Relaxed structures from a DFT study of the Σ3 (111)[1-10] symmetric tilt grain boundary in diamond-cubic Ge

They can include metastable forms and reference structures, such as a clean host or a free molecule. Learned potentials proposed many of the starting structures, and made any amorphous part.

One form of the boundary (Ge24), relaxed in r2SCAN:
{"group": "P6_3/mmc", "cell": {"a": 4.014, "c": 39.35}, "sites": [["Ge", "4e", 0, 0, 0.0312], ["Ge", "4e", 0, 0, 0.2185], ["Ge", "4f", "1/3", "2/3", 0.1353], ["Ge", "4f", "1/3", "2/3", 0.1976], ["Ge", "4f", "1/3", "2/3", 0.552], ["Ge", "4f", "1/3", "2/3", 0.6145]]}

The boundary's supercell (Ge168), relaxed in r2SCAN:
168
Lattice="10.035 -3.4762 0 8.028 6.9525 0 0 0 39.3496" pbc="T T T"
Ge 4.014 -1.16 2.079
Ge 8.028 -1.16 2.079
Ge 12.042 -1.16 2.079
Ge 6.021 2.316 2.079
Ge 10.035 2.316 2.08
Ge 14.049 2.316 2.079
Ge 8.028 5.792 2.079
Ge 10.035 -2.319 2.899
Ge 4.014 1.157 2.899
Ge 8.028 1.158 2.899
Ge 12.042 1.157 2.9
Ge 6.021 4.634 2.899
Ge 10.035 4.634 2.899
Ge 14.049 4.633 2.899
Ge 10.035 -2.319 5.351
Ge 4.013 1.158 5.351
Ge 8.028 1.157 5.352
Ge 12.041 1.157 5.352
Ge 6.02 4.633 5.352
Ge 10.034 4.634 5.352
Ge 14.048 4.634 5.352
Ge 2.007 -0.001 6.175
Ge 6.02 -0.001 6.175
Ge 10.034 -0.002 6.176
Ge 4.013 3.475 6.176
Ge 8.027 3.475 6.175
Ge 12.041 3.475 6.175
Ge 16.056 3.475 6.175
Ge 6.02 -0.002 8.65
Ge 16.056 3.475 8.65
Ge 2.006 -0.001 8.65
Ge 10.034 -0.002 8.651
Ge 4.014 3.474 8.651
Ge 8.027 3.475 8.65
Ge 12.042 3.475 8.65
Ge 10.034 -2.319 9.475
Ge 4.013 1.157 9.475
Ge 8.027 1.157 9.474
Ge 12.041 1.157 9.474
Ge 6.021 4.634 9.475
Ge 10.034 4.634 9.474
Ge 14.049 4.633 9.474
Ge 10.034 -2.319 11.927
Ge 4.013 1.157 11.927
Ge 8.027 1.157 11.927
Ge 12.041 1.157 11.926
Ge 6.021 4.634 11.927
Ge 10.034 4.634 11.926
Ge 14.048 4.634 11.926
Ge 4.013 -1.16 12.747
Ge 8.027 -1.16 12.747
Ge 12.041 -1.16 12.746
Ge 6.02 2.316 12.746
Ge 10.035 2.316 12.746
Ge 14.048 2.316 12.747
Ge 8.028 5.792 12.747
Ge 4.014 -1.159 15.202
Ge 8.027 -1.159 15.201
Ge 12.041 -1.159 15.202
Ge 6.02 2.317 15.201
Ge 10.034 2.318 15.201
Ge 14.048 2.317 15.202
Ge 8.027 5.793 15.202
Ge 2.007 0 16.023
Ge 6.02 0 16.023
Ge 10.034 0 16.022
Ge 4.013 3.476 16.023
Ge 8.027 3.476 16.023
Ge 12.041 3.476 16.023
Ge 16.055 3.476 16.023
Ge 2.007 0 18.478
Ge 6.021 0 18.478
Ge 10.035 0 18.478
Ge 4.014 3.477 18.478
Ge 8.028 3.476 18.478
Ge 12.042 3.477 18.479
Ge 16.056 3.476 18.478
Ge 10.035 -2.317 19.299
Ge 4.014 1.159 19.299
Ge 8.028 1.159 19.299
Ge 12.042 1.159 19.299
Ge 6.021 4.635 19.298
Ge 10.035 4.635 19.299
Ge 14.049 4.635 19.299
Ge 10.035 -2.316 21.754
Ge 4.014 1.16 21.754
Ge 8.028 1.16 21.755
Ge 12.042 1.16 21.754
Ge 6.021 4.637 21.753
Ge 10.035 4.636 21.754
Ge 14.049 4.637 21.754
Ge 4.014 -1.157 22.574
Ge 8.028 -1.158 22.574
Ge 12.042 -1.158 22.574
Ge 6.021 2.319 22.574
Ge 10.035 2.319 22.574
Ge 14.049 2.319 22.574
Ge 8.028 5.795 22.574
Ge 4.015 -1.157 25.027
Ge 8.029 -1.157 25.027
Ge 12.043 -1.157 25.026
Ge 6.022 2.319 25.027
Ge 10.035 2.319 25.027
Ge 14.05 2.318 25.026
Ge 8.028 5.796 25.026
Ge 2.007 0.002 25.85
Ge 6.022 0.002 25.85
Ge 12.043 3.477 25.85
Ge 10.036 0.001 25.85
Ge 4.015 3.478 25.851
Ge 8.029 3.478 25.85
Ge 16.056 3.478 25.85
Ge 2.007 0.002 28.324
Ge 6.021 0.001 28.325
Ge 10.036 0.002 28.325
Ge 14.049 0.002 28.326
Ge 8.029 3.478 28.325
Ge 12.043 3.478 28.325
Ge 16.057 3.477 28.325
Ge 4.014 -1.157 29.149
Ge 8.029 -1.157 29.149
Ge 12.042 -1.157 29.149
Ge 6.022 2.319 29.149
Ge 10.036 2.319 29.149
Ge 14.05 2.32 29.149
Ge 8.029 5.795 29.15
Ge 4.015 -1.158 31.601
Ge 8.029 -1.157 31.601
Ge 12.043 -1.158 31.602
Ge 6.022 2.319 31.601
Ge 10.036 2.319 31.602
Ge 14.05 2.319 31.602
Ge 8.029 5.796 31.602
Ge 10.035 -2.316 32.422
Ge 4.015 1.16 32.421
Ge 8.028 1.16 32.421
Ge 12.043 1.16 32.421
Ge 6.022 4.636 32.421
Ge 10.036 4.636 32.421
Ge 14.05 4.636 32.421
Ge 10.036 -2.317 34.877
Ge 4.015 1.159 34.876
Ge 8.029 1.159 34.876
Ge 12.043 1.159 34.876
Ge 6.022 4.635 34.876
Ge 10.036 4.635 34.876
Ge 14.05 4.636 34.877
Ge 2.008 0 35.698
Ge 6.022 0 35.698
Ge 10.036 0.001 35.697
Ge 4.015 3.477 35.698
Ge 8.029 3.476 35.697
Ge 12.043 3.476 35.698
Ge 16.056 3.477 35.698
Ge 2.007 0 38.153
Ge 6.021 0 38.153
Ge 10.035 0 38.153
Ge 4.014 3.476 38.153
Ge 8.028 3.476 38.153
Ge 12.042 3.476 38.153
Ge 16.056 3.476 38.153
Ge 4.014 -1.159 38.974
Ge 8.029 -1.159 38.974
Ge 12.042 -1.159 38.973
Ge 6.021 2.317 38.973
Ge 10.035 2.318 38.974
Ge 14.049 2.317 38.974
Ge 8.028 5.793 38.973
